Relaxed point defects in CuLuO2 (P63/mmc)

Each is one defect in a periodic cell, named by the atoms that it adds and removes. Nearby atoms may have rearranged, and its site needn't be the most stable one. Unless it was free, the lattice is the bulk crystal's, which may come from another functional.

One O vacancy (Cu18Lu18O35, charge +2), loosely relaxed in r2SCAN:
71
Lattice="10.2813 0 0 5.1406 8.9039 0 0 0 11.3788" pbc="T T T"
Lu 10.277 5.923 0.005
Lu 8.56 8.893 0.023
Lu 11.992 8.891 0.026
Lu 5.137 2.94 0.122
Lu 3.426 5.928 0.052
Lu 6.85 5.928 0.071
O 3.346 1.996 1.029
O 6.93 1.996 1.022
O 8.558 4.861 1.015
O 12.001 4.871 1.016
O 6.784 7.933 1.003
O 10.275 7.893 1.041
O 13.769 7.929 0.996
O 5.131 4.945 1.06
Cu 6.919 1.984 2.844
Cu 8.602 4.854 2.829
Cu 11.989 4.869 2.831
Cu 6.858 7.887 2.82
Cu 13.704 7.873 2.816
Cu 3.351 1.999 2.851
Cu 5.121 4.952 2.865
Cu 10.286 7.903 2.862
Cu 10.318 3.142 3.13
O 10.287 1.997 4.59
O 8.589 4.92 4.641
O 11.985 4.921 4.643
O 6.889 7.899 4.629
O 13.684 7.896 4.627
O 3.41 1.954 4.663
O 6.876 1.954 4.656
O 5.142 4.937 4.663
O 10.284 7.895 4.676
Lu 0.004 0.005 5.583
Lu 1.724 2.94 5.744
Lu 5.147 2.944 5.659
Lu 8.568 2.937 5.734
Lu 3.432 5.932 5.687
Lu 6.86 5.929 5.68
Lu 10.286 5.931 5.732
Lu 8.575 8.887 5.721
Lu 11.999 8.888 5.711
O 1.686 0.956 6.732
O 5.149 0.988 6.746
O 8.605 0.957 6.726
O 3.445 3.95 6.71
O 6.852 3.949 6.706
O 5.15 6.949 6.671
O 8.564 6.899 6.745
O 12.007 6.904 6.744
O 10.284 3.944 6.755
Cu 1.62 0.997 8.547
Cu 8.658 0.993 8.541
Cu 3.502 3.965 8.513
Cu 6.78 3.975 8.509
Cu 5.151 6.882 8.476
Cu 5.141 1.003 8.567
Cu 10.285 3.866 8.567
Cu 8.553 6.897 8.563
Cu 12.002 6.899 8.561
O 3.517 3.977 10.331
O 6.749 3.987 10.329
O 5.142 6.814 10.296
O 1.654 1.01 10.385
O 5.136 1 10.397
O 8.617 1.003 10.379
O 10.281 3.875 10.402
O 8.551 6.901 10.389
O 12 6.902 10.385
Lu 1.853 3.027 11.169
Lu 8.417 3.029 11.151
Lu 5.138 8.725 11.156

One O vacancy (Cu18Lu18O35, charge +1, atomic moments summing to 0.6 μB), loosely relaxed in r2SCAN:
71
Lattice="10.2813 0 0 5.1406 8.9039 0 0 0 11.3788" pbc="T T T"
Lu 3.427 0.013 0.013
Lu 6.853 0.013 0.016
Lu 5.14 2.969 0.019
Lu 6.862 5.942 0.024
Lu 13.701 5.941 0.019
O 3.428 1.995 1.038
O 6.855 1.997 1.036
O 5.14 4.956 1.023
O 8.565 4.965 1.024
O 11.995 4.97 1.026
O 6.824 7.929 1.012
O 10.279 7.918 1.034
O 13.737 7.928 1.012
Cu 10.29 2.549 2.77
Cu 8.717 4.762 2.833
Cu 11.85 4.762 2.835
Cu 5.141 4.933 2.837
Cu 6.849 7.933 2.83
Cu 13.712 7.933 2.83
Cu 3.354 1.998 2.856
Cu 6.927 1.993 2.854
Cu 10.284 7.916 2.856
O 10.285 1.983 4.594
O 5.141 4.919 4.643
O 8.598 4.908 4.649
O 6.871 7.909 4.641
O 13.693 7.909 4.64
O 3.414 1.956 4.67
O 6.869 1.956 4.668
O 11.968 4.907 4.652
O 10.282 7.895 4.672
Lu 0.002 0 5.634
Lu 1.704 2.942 5.707
Lu 5.143 2.95 5.688
Lu 8.582 2.941 5.701
Lu 3.427 5.92 5.658
Lu 6.859 5.919 5.657
Lu 10.284 5.918 5.719
Lu 8.568 8.887 5.712
Lu 11.999 8.887 5.711
O 1.694 0.965 6.745
O 5.143 0.98 6.732
O 8.593 0.966 6.743
O 3.43 3.952 6.715
O 6.859 3.951 6.713
O 5.145 6.916 6.68
O 8.556 6.898 6.724
O 12.012 6.898 6.725
O 10.283 3.934 6.761
Cu 5.143 0.993 8.545
Cu 3.414 3.954 8.527
Cu 6.869 3.954 8.524
Cu 5.141 6.925 8.492
Cu 8.551 6.913 8.538
Cu 12.012 6.914 8.539
Cu 1.623 1.031 8.567
Cu 8.657 1.027 8.566
Cu 10.283 3.864 8.579
O 6.853 3.966 10.348
O 5.14 6.91 10.318
O 1.657 1.048 10.409
O 5.141 1 10.364
O 8.622 1.044 10.406
O 10.284 3.892 10.413
O 3.425 3.964 10.351
O 8.556 6.941 10.356
O 12.005 6.942 10.357
Lu 5.14 8.81 11.271
Lu 1.786 3.025 11.362
Lu 8.495 3.025 11.35
Lu 10.281 5.951 11.36

One Lu vacancy (Cu18Lu17O36, charge -3), relaxed in r2SCAN:
71
Lattice="10.2813 0 0 5.1406 8.9039 0 0 0 11.3788" pbc="T T T"
Lu 10.283 5.935 0.016
Lu 3.46 5.993 -0.001
Lu 6.824 5.994 -0.001
Lu 12.062 8.902 0
O 8.57 4.945 1.008
O 11.995 4.946 1.01
O 10.282 7.912 1.009
O 3.445 1.988 1.073
O 6.837 1.988 1.074
O 10.284 2.271 1.139
O 5.142 4.926 1.074
O 7.107 7.77 1.138
O 13.465 7.773 1.136
Cu 8.567 4.946 2.816
Cu 11.999 4.949 2.817
Cu 10.283 7.914 2.817
Cu 3.466 2.001 2.875
Cu 6.816 2.002 2.875
Cu 10.285 2.153 2.899
Cu 5.142 4.901 2.875
Cu 7.007 7.828 2.899
Cu 13.559 7.825 2.898
O 8.55 4.935 4.643
O 12.011 4.936 4.644
O 10.281 7.934 4.644
O 3.452 1.992 4.696
O 6.829 1.993 4.696
O 10.28 1.977 4.703
O 5.141 4.917 4.696
O 6.853 7.914 4.703
O 13.708 7.913 4.703
Lu 10.281 5.936 5.611
Lu 0.001 0 5.686
Lu 3.432 -0.001 5.687
Lu 6.85 0 5.686
Lu 1.716 2.97 5.686
Lu 8.565 2.971 5.687
Lu 3.426 5.932 5.688
Lu 6.857 5.931 5.687
Lu 5.142 2.967 5.759
O 1.715 0.989 6.671
O 5.142 0.97 6.729
O 8.57 0.989 6.67
O 3.412 3.966 6.728
O 6.872 3.967 6.73
O 10.282 3.987 6.676
O 5.142 6.927 6.671
O 8.594 6.911 6.677
O 11.971 6.911 6.676
Cu 1.866 1.078 8.476
Cu 8.415 1.076 8.475
Cu 10.281 4.003 8.497
Cu 5.14 6.749 8.475
Cu 8.608 6.901 8.498
Cu 11.957 6.903 8.497
Cu 5.141 0.988 8.555
Cu 3.425 3.955 8.555
Cu 6.858 3.956 8.557
O 1.962 1.132 10.238
O 8.316 1.134 10.235
O 5.142 6.63 10.235
O 10.283 3.977 10.298
O 8.587 6.916 10.299
O 11.98 6.915 10.298
O 5.143 0.99 10.363
O 3.429 3.958 10.362
O 6.858 3.958 10.364
Lu 3.362 0 11.377
Lu 1.683 2.911 11.376
Lu 8.602 2.909 11.378
Lu 5.143 2.968 11.355

One Lu vacancy (Cu18Lu17O36, charge -2, atomic moments summing to 1 μB), relaxed in r2SCAN:
71
Lattice="10.2813 0 0 5.1406 8.9039 0 0 0 11.3788" pbc="T T T"
Lu 10.281 5.934 0.01
Lu 13.736 5.991 -0.001
Lu 12.057 8.899 0.001
O 8.568 4.945 1.011
O 11.995 4.945 1.012
O 10.281 7.913 1.012
O 3.445 1.987 1.068
O 6.839 1.985 1.07
O 10.283 2.269 1.139
O 5.141 4.93 1.071
O 7.104 7.773 1.138
O 13.472 7.777 1.137
Cu 8.566 4.945 2.818
Cu 11.996 4.944 2.818
Cu 10.28 7.912 2.817
Cu 3.468 2.001 2.869
Cu 6.815 2.002 2.87
Cu 10.284 2.139 2.891
Cu 5.144 4.902 2.871
Cu 6.992 7.839 2.89
Cu 13.575 7.835 2.891
O 8.551 4.937 4.643
O 12.011 4.937 4.643
O 10.28 7.933 4.642
O 3.449 1.989 4.689
O 6.833 1.989 4.69
O 10.281 1.974 4.694
O 5.14 4.922 4.69
O 6.852 7.915 4.692
O 13.711 7.914 4.694
Lu 10.281 5.935 5.623
Lu 0.001 -0.001 5.688
Lu 3.429 0.002 5.687
Lu 6.853 0 5.687
Lu 1.717 2.969 5.684
Lu 5.141 2.968 5.748
Lu 8.566 2.97 5.686
Lu 3.427 5.933 5.69
Lu 6.855 5.933 5.689
O 1.713 0.989 6.682
O 5.143 0.971 6.731
O 8.572 0.988 6.682
O 3.413 3.966 6.73
O 6.871 3.966 6.729
O 10.283 3.982 6.681
O 5.142 6.93 6.682
O 8.59 6.915 6.681
O 11.974 6.914 6.681
Cu 1.849 1.068 8.485
Cu 8.432 1.064 8.484
Cu 10.28 4.002 8.5
Cu 5.139 6.764 8.485
Cu 8.609 6.902 8.501
Cu 11.956 6.902 8.501
Cu 5.144 0.99 8.555
Cu 3.428 3.96 8.555
Cu 6.858 3.959 8.554
O 1.953 1.126 10.24
O 8.321 1.13 10.237
O 5.141 6.634 10.236
O 10.283 3.973 10.3
O 8.584 6.917 10.301
O 11.981 6.917 10.302
O 5.145 0.988 10.36
O 3.429 3.959 10.361
O 6.858 3.958 10.361
Lu 3.369 0.002 11.374
Lu 1.688 2.913 11.375
Lu 8.598 2.915 11.377
Lu 5.144 2.969 11.359
Lu 6.826 5.988 11.377

One Cu vacancy (Cu17Lu18O36, charge -1), loosely relaxed in r2SCAN:
71
Lattice="10.2813 0 0 5.1406 8.9039 0 0 0 11.3788" pbc="T T T"
Lu 3.426 0 0
Lu 6.857 0 0.001
Lu 10.282 5.933 0
Lu 10.281 0.048 0.058
Lu 8.611 2.943 0.058
Lu 11.952 2.944 0.057
O 3.444 1.975 1.031
O 6.836 1.975 1.031
O 10.281 1.977 0.996
O 5.14 4.946 1.021
O 8.561 4.963 1.032
O 12.001 4.962 1.032
O 6.865 7.9 1.032
O 10.281 7.913 1.03
O 13.697 7.899 1.033
Cu 3.533 1.971 2.843
Cu 6.749 1.972 2.843
Cu 5.14 4.946 2.842
Cu 8.522 5.039 2.843
Cu 12.041 5.041 2.844
Cu 6.912 7.829 2.844
Cu 13.65 7.826 2.845
Cu 10.281 7.915 2.843
O 3.445 1.975 4.655
O 6.834 1.976 4.655
O 10.279 1.979 4.693
O 5.139 4.946 4.662
O 8.559 4.963 4.655
O 12 4.962 4.656
O 6.865 7.899 4.655
O 10.28 7.914 4.656
O 13.696 7.899 4.657
Lu 10.282 0.047 5.63
Lu 8.606 2.945 5.63
Lu 11.955 2.943 5.63
Lu 3.425 0.002 5.687
Lu 6.855 0.002 5.686
Lu 5.141 2.972 5.714
Lu 3.431 5.932 5.714
Lu 6.85 5.932 5.713
Lu 10.28 5.935 5.686
O 1.734 0.978 6.719
O 5.141 0.982 6.719
O 8.549 0.978 6.717
O 3.417 3.951 6.72
O 6.865 3.952 6.72
O 10.281 3.981 6.717
O 5.141 6.938 6.719
O 8.574 6.929 6.718
O 11.988 6.93 6.717
Cu 1.749 0.968 8.534
Cu 5.141 0.976 8.533
Cu 8.532 0.968 8.532
Cu 3.419 3.952 8.534
Cu 6.86 3.953 8.535
Cu 10.281 3.998 8.531
Cu 5.14 6.933 8.533
Cu 8.578 6.931 8.532
Cu 11.984 6.931 8.531
O 1.734 0.977 10.348
O 5.142 0.981 10.347
O 8.549 0.978 10.347
O 3.417 3.951 10.348
O 6.866 3.951 10.349
O 10.282 3.981 10.346
O 5.141 6.938 10.347
O 8.575 6.929 10.346
O 11.988 6.93 10.345
Lu 5.141 2.97 11.352
Lu 3.429 5.935 11.351
Lu 6.852 5.934 11.353

One interstitial Lu atom (Cu18Lu19O36, charge +2, atomic moments summing to 0.7 μB), relaxed in r2SCAN:
73
Lattice="10.2813 0 0 5.1406 8.9039 0 0 0 11.3788" pbc="T T T"
Lu 8.565 2.962 0.005
Lu 6.852 5.933 0.094
O 6.826 1.976 1
O 5.095 4.897 0.994
O 8.606 4.924 0.994
O 11.981 4.951 0.99
O 10.264 7.897 0.992
O 13.723 7.913 0.997
O 3.27 1.89 1.207
O 10.473 1.866 1.233
O 6.848 8.194 1.244
Lu 1.704 0.992 2.812
Cu 6.856 2.101 2.812
Cu 4.198 2.503 2.81
Cu 9.539 2.63 2.812
Cu 5.262 4.888 2.812
Cu 8.456 4.888 2.812
Cu 11.962 4.964 2.813
Cu 6.943 6.937 2.812
Cu 10.275 7.863 2.812
Cu 13.689 7.886 2.814
O 3.267 1.889 4.411
O 10.475 1.866 4.392
O 6.848 8.194 4.381
O 6.827 1.975 4.625
O 5.095 4.897 4.631
O 8.606 4.926 4.631
O 11.982 4.95 4.636
O 10.267 7.897 4.633
O 13.721 7.912 4.632
Lu 6.851 5.934 5.53
Lu 8.566 2.962 5.618
Lu 11.992 8.892 5.644
Lu 5.153 2.971 5.707
Lu 11.997 2.983 5.691
Lu 10.278 5.934 5.701
Lu 13.706 5.935 5.668
Lu 5.136 8.897 5.718
Lu 8.575 8.897 5.699
O 1.719 0.998 6.686
O 5.123 0.995 6.679
O 8.582 1.016 6.669
O 3.427 3.926 6.682
O 10.266 3.902 6.674
O 6.874 3.978 6.656
O 5.2 6.916 6.662
O 8.494 6.924 6.664
O 12 6.931 6.692
Cu 1.722 1.002 8.501
Cu 5.095 1.013 8.503
Cu 8.607 1.047 8.502
Cu 3.424 3.89 8.503
Cu 10.252 3.857 8.501
Cu 6.887 3.995 8.502
Cu 5.248 6.918 8.502
Cu 8.437 6.928 8.501
Cu 12.001 6.934 8.503
O 1.717 1.001 10.316
O 5.124 0.993 10.328
O 8.58 1.014 10.335
O 3.424 3.928 10.325
O 10.265 3.904 10.328
O 6.873 3.978 10.349
O 5.201 6.916 10.342
O 8.493 6.923 10.338
O 12 6.932 10.314
Lu 5.152 2.971 11.295
Lu 11.993 2.983 11.314
Lu 10.278 5.934 11.302
Lu 13.706 5.937 11.338
Lu 5.136 8.897 11.286
Lu 8.571 8.894 11.302
Lu 11.994 8.891 11.365

O in place of one Lu atom (Cu18Lu17O37, charge -1, atomic moments summing to 2 μB), loosely relaxed in r2SCAN:
72
Lattice="10.2813 0 0 5.1406 8.9039 0 0 0 11.3788" pbc="T T T"
Lu 8.628 2.948 0.013
Lu 5.175 2.986 0.003
Lu 6.868 6.001 0.023
Lu 10.315 5.957 0.022
O 14.105 8.136 0.536
O 3.462 1.998 1.044
O 12.027 4.924 0.997
O 8.596 4.961 1.014
O 10.281 7.952 0.999
O 6.876 1.973 1.063
O 10.318 2.28 1.135
O 5.144 4.965 1.061
O 7.135 7.804 1.131
O 13 7.501 1.365
Cu 3.484 2.013 2.844
Cu 8.603 4.957 2.812
Cu 12.042 4.954 2.806
Cu 10.317 7.953 2.808
Cu 6.839 1.987 2.861
Cu 10.337 2.178 2.882
Cu 5.141 4.93 2.857
Cu 7.047 7.877 2.878
Cu 13.349 7.708 3.079
O 8.591 4.953 4.626
O 12.057 4.96 4.634
O 10.321 7.962 4.637
O 3.47 2.003 4.663
O 6.874 1.994 4.678
O 10.32 1.997 4.678
O 5.159 4.954 4.674
O 6.888 7.945 4.674
O 13.753 7.94 4.787
Lu 6.897 5.947 5.647
Lu 10.316 5.955 5.608
Lu 0.051 0.03 5.694
Lu 3.467 0.022 5.68
Lu 6.873 0.025 5.729
Lu 1.753 2.995 5.678
Lu 5.172 2.988 5.693
Lu 8.599 2.999 5.67
Lu 3.458 5.94 5.731
O 1.756 1.018 6.679
O 5.161 1.014 6.724
O 8.618 1.03 6.665
O 3.459 3.964 6.725
O 6.894 3.988 6.723
O 10.313 4.002 6.673
O 5.206 6.946 6.663
O 8.617 6.929 6.668
O 11.989 6.922 6.681
Cu 8.406 1.188 8.434
Cu 5.246 6.65 8.429
Cu 5.168 1.036 8.54
Cu 1.876 1.081 8.478
Cu 3.488 3.961 8.542
Cu 10.297 4.038 8.493
Cu 8.632 6.886 8.49
Cu 11.941 6.895 8.488
Cu 6.872 4 8.557
O 1.946 1.123 10.227
O 8.262 1.262 10.156
O 5.226 6.516 10.153
O 5.172 1.02 10.341
O 3.468 3.963 10.343
O 10.3 3.997 10.294
O 8.61 6.919 10.291
O 11.981 6.917 10.28
O 6.887 3.981 10.367
Lu 3.395 0.015 11.342
Lu 6.927 0.021 11.304
Lu 1.707 2.926 11.347
Lu 3.481 5.984 11.301

O in place of one Lu atom (Cu18Lu17O37, charge -3), loosely relaxed in r2SCAN:
72
Lattice="10.2813 0 0 5.1406 8.9039 0 0 0 11.3788" pbc="T T T"
Lu 3.373 0.005 0
Lu 6.912 0.001 0.002
Lu 1.683 2.895 0.031
Lu 8.603 2.894 0.032
Lu 10.282 5.94 0.015
Lu 6.84 5.987 0.059
Lu 13.726 5.99 0.074
O 8.578 4.947 1.026
O 11.985 4.948 1.031
O 10.281 7.908 1.011
O 3.46 1.984 1.095
O 6.823 1.984 1.094
O 5.145 4.896 1.086
O 10.285 2.245 1.169
O 7.247 7.735 1.212
O 13.333 7.749 1.212
Cu 8.593 4.968 2.83
Cu 11.96 4.971 2.835
Cu 10.278 7.936 2.827
Cu 3.477 2.024 2.898
Cu 6.795 2.024 2.896
Cu 10.276 2.19 2.929
Cu 5.138 4.884 2.88
Cu 7.095 7.848 2.949
Cu 13.458 7.85 2.953
O 3.438 2.049 4.722
O 6.816 2.049 4.721
O 10.268 2.053 4.732
O 5.126 4.942 4.692
O 8.563 4.967 4.653
O 11.977 4.971 4.657
O 6.849 7.999 4.724
O 10.267 7.984 4.662
O 13.686 7.993 4.731
Lu 6.857 5.984 5.618
Lu 10.268 5.986 5.641
Lu 13.683 5.982 5.631
Lu 3.421 0.057 5.714
Lu 6.834 0.055 5.713
Lu 10.27 0.077 5.682
Lu 8.553 3.024 5.731
Lu 11.985 3.025 5.729
Lu 5.128 3.022 5.793
O 5.134 6.99 6.578
O 1.698 1.042 6.698
O 8.561 1.04 6.694
O 3.398 4.044 6.746
O 6.859 4.049 6.741
O 10.27 4.043 6.718
O 8.565 6.952 6.681
O 11.972 6.952 6.686
O 5.129 1.024 6.751
Cu 5.127 6.473 8.272
Cu 1.864 1.122 8.499
Cu 8.403 1.127 8.494
Cu 10.274 4.022 8.537
Cu 8.589 6.907 8.5
Cu 11.968 6.905 8.506
Cu 5.135 1.019 8.571
Cu 3.398 3.98 8.576
Cu 6.877 3.979 8.572
O 5.13 6.024 9.978
O 1.958 1.131 10.26
O 8.316 1.137 10.254
O 10.284 3.964 10.335
O 8.567 6.905 10.3
O 12.006 6.902 10.305
O 5.143 0.984 10.371
O 3.391 3.935 10.387
O 6.896 3.936 10.382
O 5.146 7.32 10.797
Lu 5.142 2.969 11.34

O in place of one Lu atom (Cu18Lu17O37, charge -5), relaxed in r2SCAN:
72
Lattice="10.2813 0 0 5.1406 8.9039 0 0 0 11.3788" pbc="T T T"
Lu 8.573 2.988 0.004
Lu 11.987 2.988 0.001
Lu 3.582 6.079 0.423
Lu 6.694 6.079 0.416
O 3.494 1.999 0.904
O 6.782 1.998 0.902
O 10.277 8.021 0.863
O 10.28 2.354 1.147
O 5.142 4.507 1.091
O 8.589 4.999 1.08
O 11.965 4.999 1.081
O 7.354 7.967 1.182
O 13.202 7.973 1.175
O 5.132 6.74 2.079
Cu 6.726 2.049 2.714
Cu 3.546 2.052 2.716
Cu 10.28 7.952 2.675
Cu 10.278 2.157 2.904
Cu 5.134 4.832 2.911
Cu 8.598 4.956 2.883
Cu 11.959 4.958 2.884
Cu 6.81 7.865 2.901
Cu 13.741 7.86 2.896
O 3.394 2.025 4.549
O 6.873 2.024 4.547
O 10.273 7.81 4.508
O 10.274 1.931 4.712
O 8.53 4.968 4.71
O 12.017 4.966 4.711
O 6.724 7.833 4.746
O 13.821 7.833 4.742
O 5.13 5.006 4.766
Lu 8.539 8.874 5.392
Lu 12.009 8.875 5.389
Lu 5.136 2.967 5.542
Lu 1.717 2.958 5.649
Lu 8.548 2.958 5.647
Lu 10.276 5.945 5.691
Lu 3.435 5.934 5.812
Lu 6.829 5.931 5.811
Lu 5.132 8.884 5.803
O 5.134 0.927 6.468
O 1.806 0.971 6.599
O 8.462 0.972 6.597
O 3.434 3.888 6.709
O 6.836 3.887 6.71
O 10.274 3.948 6.673
O 8.595 6.998 6.665
O 11.953 7.002 6.668
O 5.133 6.926 6.853
Cu 5.129 0.937 8.294
Cu 1.857 1.134 8.4
Cu 8.417 1.135 8.397
Cu 10.273 4.024 8.496
Cu 3.372 4.061 8.537
Cu 6.903 4.06 8.536
Cu 8.556 6.884 8.493
Cu 11.997 6.885 8.495
Cu 5.133 6.694 8.664
O 5.135 0.972 10.094
O 1.89 1.246 10.156
O 8.381 1.251 10.153
O 10.279 4.033 10.298
O 3.366 4.109 10.34
O 6.913 4.106 10.339
O 8.525 6.883 10.292
O 12.03 6.88 10.292
O 5.137 6.631 10.435
Lu 5.14 2.991 11.053
Lu 3.365 0.04 11.175
Lu 6.907 0.038 11.171
Lu 10.277 6.003 11.365

O in place of one Lu atom (Cu18Lu17O37, charge -2, atomic moments summing to 1 μB), loosely relaxed in r2SCAN:
72
Lattice="10.2813 0 0 5.1406 8.9039 0 0 0 11.3788" pbc="T T T"
Lu 8.631 2.944 0.007
Lu 6.865 6.004 0.013
Lu 10.316 5.957 0.033
O 14.097 8.132 0.551
O 3.466 2 1.045
O 12.028 4.921 0.993
O 8.595 4.962 1.008
O 10.279 7.955 0.998
O 6.876 1.975 1.068
O 10.318 2.288 1.131
O 5.145 4.964 1.065
O 7.139 7.8 1.128
O 12.983 7.491 1.375
Cu 3.488 2.016 2.845
Cu 12.04 4.943 2.803
Cu 8.603 4.957 2.808
Cu 10.312 7.957 2.807
Cu 6.841 1.987 2.866
Cu 10.337 2.18 2.883
Cu 5.14 4.925 2.862
Cu 7.042 7.877 2.878
Cu 13.337 7.702 3.088
O 8.587 4.952 4.624
O 12.061 4.961 4.633
O 10.324 7.968 4.638
O 3.476 2.006 4.665
O 6.87 1.994 4.685
O 10.318 1.997 4.682
O 5.156 4.951 4.679
O 6.887 7.945 4.676
O 13.75 7.939 4.793
Lu 10.315 5.955 5.59
Lu 0.052 0.031 5.694
Lu 3.465 0.023 5.678
Lu 6.873 0.027 5.737
Lu 1.752 2.994 5.67
Lu 5.174 2.989 5.709
Lu 8.6 2.999 5.672
Lu 3.459 5.938 5.739
Lu 6.896 5.948 5.651
O 1.757 1.019 6.668
O 5.157 1.011 6.726
O 8.62 1.029 6.659
O 3.453 3.961 6.726
O 6.897 3.99 6.72
O 10.316 4.007 6.668
O 5.206 6.949 6.653
O 8.623 6.928 6.663
O 11.982 6.919 6.68
Cu 8.418 1.171 8.432
Cu 5.238 6.657 8.423
Cu 5.162 1.038 8.544
Cu 1.884 1.087 8.469
Cu 3.488 3.959 8.545
Cu 10.297 4.041 8.49
Cu 8.635 6.893 8.486
Cu 11.94 6.895 8.489
Cu 6.871 3.997 8.555
O 1.961 1.13 10.221
O 8.258 1.262 10.158
O 5.225 6.507 10.153
O 5.173 1.019 10.346
O 3.468 3.964 10.347
O 10.303 4.003 10.291
O 8.616 6.919 10.289
O 11.979 6.917 10.281
O 6.887 3.978 10.368
Lu 3.389 0.016 11.341
Lu 6.936 0.023 11.307
Lu 1.705 2.92 11.347
Lu 3.488 5.991 11.301
Lu 5.181 2.988 11.374

O in place of one Lu atom (Cu18Lu17O37, charge -4, atomic moments summing to 1 μB), relaxed in r2SCAN:
72
Lattice="10.2813 0 0 5.1406 8.9039 0 0 0 11.3788" pbc="T T T"
Lu 3.353 0.045 0.048
Lu 8.595 2.948 0.074
Lu 3.491 6.042 0.254
O 11.937 4.971 0.948
O 6.793 1.996 1.022
O 3.447 2.063 1.038
O 5.272 4.89 1.003
O 8.568 5.018 0.969
O 10.308 7.948 0.96
O 13.497 8.016 1.027
O 10.33 2.294 1.119
O 7.075 7.764 1.111
Cu 6.763 1.99 2.829
Cu 3.48 2.088 2.844
Cu 5.262 4.842 2.831
Cu 11.894 4.907 2.779
Cu 8.579 5.042 2.783
Cu 10.349 7.93 2.772
Cu 13.569 7.989 2.816
Cu 10.367 2.18 2.885
O 3.638 6.034 2.949
Cu 6.988 7.81 2.878
O 11.9 4.852 4.629
O 8.568 5.027 4.617
O 10.362 7.929 4.602
O 6.803 1.966 4.656
O 10.379 1.964 4.688
O 3.467 2.069 4.667
O 5.356 4.829 4.68
O 6.823 7.886 4.685
O 13.723 8.133 4.654
Lu 3.482 5.952 5.173
Lu 3.453 0.019 5.498
Lu 8.592 2.987 5.474
Lu 10.326 5.951 5.65
Lu 0.017 0.012 5.753
Lu 6.882 0.009 5.759
Lu 1.75 3.005 5.783
Lu 5.17 2.988 5.808
Lu 6.88 5.936 5.788
O 8.598 1.092 6.649
O 5.064 6.885 6.602
O 12.097 6.876 6.598
O 5.097 0.949 6.69
O 1.801 0.962 6.659
O 6.979 3.918 6.713
O 10.228 3.97 6.662
O 3.46 4.092 6.659
O 8.635 7 6.653
Cu 8.447 1.2 8.441
Cu 4.999 6.705 8.429
Cu 12.118 6.847 8.439
Cu 5.05 0.977 8.505
Cu 1.92 1.057 8.463
Cu 6.968 3.922 8.526
Cu 10.201 3.984 8.476
Cu 3.454 4.148 8.505
Cu 8.633 7.012 8.467
O 1.97 1.143 10.227
O 8.323 1.253 10.194
O 5.043 6.613 10.213
O 5.087 1.014 10.304
O 6.901 3.979 10.321
O 10.239 3.991 10.272
O 3.423 4.052 10.33
O 12.037 6.911 10.257
O 8.59 7 10.262
Lu 6.908 0.036 11.211
Lu 5.14 3.013 11.254
Lu 11.965 2.972 11.295
Lu 6.818 6.03 11.255
Lu 10.291 5.975 11.316

O in place of one Cu atom (Cu17Lu18O37, charge -1), loosely relaxed in r2SCAN:
72
Lattice="10.2813 0 0 5.1406 8.9039 0 0 0 11.3788" pbc="T T T"
Lu 1.742 2.943 0
Lu 8.539 2.943 0.003
Lu 5.142 2.928 0.051
Lu 10.284 5.898 0.062
Lu 5.139 8.889 0.16
O 3.425 1.929 1.038
O 6.855 1.929 1.04
O 5.14 4.933 1.004
O 8.53 4.924 1.023
O 12.035 4.922 1.021
O 6.929 7.813 1.006
O 13.631 7.801 1.005
O 10.28 7.897 1.026
O 10.286 2.119 1.104
O 10.237 0.96 2.074
Cu 5.141 4.963 2.826
Cu 8.498 5.02 2.839
Cu 12.065 5.024 2.837
Cu 6.925 7.849 2.829
Cu 13.637 7.845 2.828
Cu 10.282 7.935 2.842
Cu 3.503 1.961 2.855
Cu 6.78 1.963 2.856
O 5.14 4.985 4.646
O 6.868 7.946 4.646
O 13.695 7.947 4.645
O 3.424 2.013 4.668
O 6.858 2.013 4.669
O 8.554 4.976 4.654
O 12.008 4.978 4.653
O 10.282 7.96 4.655
O 10.281 2.063 4.781
Lu 10.282 0.095 5.591
Lu 10.282 5.966 5.645
Lu 3.423 0.036 5.692
Lu 6.862 0.037 5.692
Lu 5.142 3.008 5.682
Lu 8.606 2.987 5.691
Lu 11.959 2.989 5.689
Lu 6.848 5.977 5.692
Lu 13.717 5.978 5.691
O 1.734 0.995 6.747
O 5.143 1.026 6.718
O 8.551 0.994 6.749
O 3.445 4.004 6.722
O 6.839 4.004 6.723
O 5.142 6.984 6.712
O 8.579 6.955 6.706
O 11.986 6.956 6.705
O 10.283 4.056 6.762
Cu 5.143 0.999 8.532
Cu 3.454 3.942 8.528
Cu 6.827 3.943 8.53
Cu 8.608 6.916 8.518
Cu 11.953 6.915 8.517
Cu 5.142 6.978 8.528
Cu 1.704 0.962 8.564
Cu 8.577 0.962 8.566
Cu 10.283 3.991 8.573
O 5.144 0.973 10.346
O 3.447 3.892 10.341
O 6.837 3.897 10.343
O 5.142 6.939 10.347
O 8.61 6.878 10.33
O 11.954 6.879 10.328
O 1.689 0.958 10.388
O 8.593 0.958 10.391
O 10.281 3.915 10.393
Lu 3.433 5.91 11.311
Lu 6.85 5.913 11.319
Lu 8.568 8.864 11.352
Lu 11.998 8.861 11.359
